Relaxed structures from a DFT study of an adatom of Al on free-standing monolayer 2H-MoS2

They can include metastable forms and reference structures, such as a clean host or a free molecule. Learned potentials proposed many of the starting structures, and made any amorphous part.

A slab (AlMo36S72, net moment 1 μB), relaxed in rev-vdW-DF2:
109
Lattice="19.0201 0 0 -9.5101 16.4719 0 0 0 19" pbc="T T F"
S 3.172 1.832 7.028
S 6.341 1.831 7.016
S 9.509 1.831 7.009
S 12.678 1.831 7.015
S 15.847 1.831 7.028
S -1.588 4.568 7.026
S 1.588 4.568 7.027
S 4.757 4.576 7.016
S 7.925 4.575 7.008
S 11.094 4.575 7.008
S 14.263 4.576 7.015
S -3.171 7.319 7.012
S 0 7.315 7.016
S 3.17 7.319 7.012
S 6.341 7.32 7.009
S 9.51 7.32 7.008
S 12.679 7.32 7.009
S -4.757 10.066 7.011
S -1.586 10.065 7.01
S 1.586 10.065 7.01
S 4.756 10.066 7.012
S 7.925 10.064 7.015
S 11.095 10.064 7.015
S -6.348 12.812 7.026
S -3.174 12.813 7.015
S 0 12.813 7.01
S 3.174 12.813 7.016
S 6.347 12.812 7.026
S 9.51 12.808 7.028
S -4.76 15.563 7.026
S -1.586 15.557 7.012
S 1.586 15.557 7.012
S 4.759 15.563 7.026
S 0 1.823 7.059
S -7.931 15.56 7.058
S 7.929 15.559 7.058
Mo 3.184 0.019 8.602
Mo 6.346 0.002 8.583
Mo 9.51 0.002 8.577
Mo 12.673 0.002 8.584
Mo 15.835 0.018 8.602
Mo 19.019 -0.001 8.628
Mo 1.608 2.748 8.603
Mo 7.928 2.748 8.577
Mo 11.091 2.748 8.577
Mo 17.412 2.748 8.603
Mo 4.763 2.75 8.588
Mo 14.256 2.75 8.588
Mo 0 5.49 8.588
Mo 3.175 5.495 8.584
Mo 6.344 5.492 8.577
Mo 9.51 5.49 8.574
Mo 12.676 5.492 8.577
Mo 15.845 5.494 8.583
Mo -1.586 8.235 8.578
Mo 1.586 8.236 8.578
Mo 4.757 8.235 8.577
Mo 7.925 8.231 8.577
Mo 11.094 8.231 8.577
Mo 14.263 8.234 8.576
Mo -3.171 10.98 8.577
Mo 0 10.981 8.575
Mo 3.17 10.98 8.578
Mo 6.339 10.975 8.584
Mo 9.51 10.971 8.588
Mo 12.681 10.974 8.583
Mo -4.755 13.727 8.587
Mo -1.585 13.727 8.577
Mo 1.584 13.727 8.578
Mo 4.755 13.726 8.588
Mo 7.933 13.704 8.602
Mo 11.087 13.705 8.602
S 6.353 1.834 10.149
S 9.509 1.832 10.143
S 12.666 1.834 10.149
S 4.765 4.585 10.149
S 7.928 4.577 10.143
S 11.092 4.577 10.143
S 14.255 4.585 10.149
S -3.172 7.326 10.145
S 0 7.326 10.146
S 3.172 7.326 10.146
S 6.342 7.32 10.143
S 9.51 7.317 10.143
S 12.678 7.319 10.143
S -4.752 10.061 10.145
S -1.585 10.066 10.142
S 1.584 10.066 10.143
S 4.751 10.061 10.145
S 7.922 10.053 10.149
S 11.099 10.052 10.149
S -3.165 12.808 10.145
S 0 12.81 10.142
S 3.165 12.808 10.146
S -1.58 15.555 10.145
S 1.578 15.555 10.145
S 3.197 1.846 10.172
S 15.822 1.846 10.171
S -0.001 1.871 10.177
S -1.595 4.591 10.156
S 1.594 4.591 10.156
S -6.331 12.795 10.155
S 6.331 12.795 10.156
S 9.51 12.78 10.17
S -7.889 15.536 10.176
S 7.888 15.535 10.177
S -4.737 15.557 10.156
S 4.736 15.557 10.156
Al -9.51 16.47 11.992
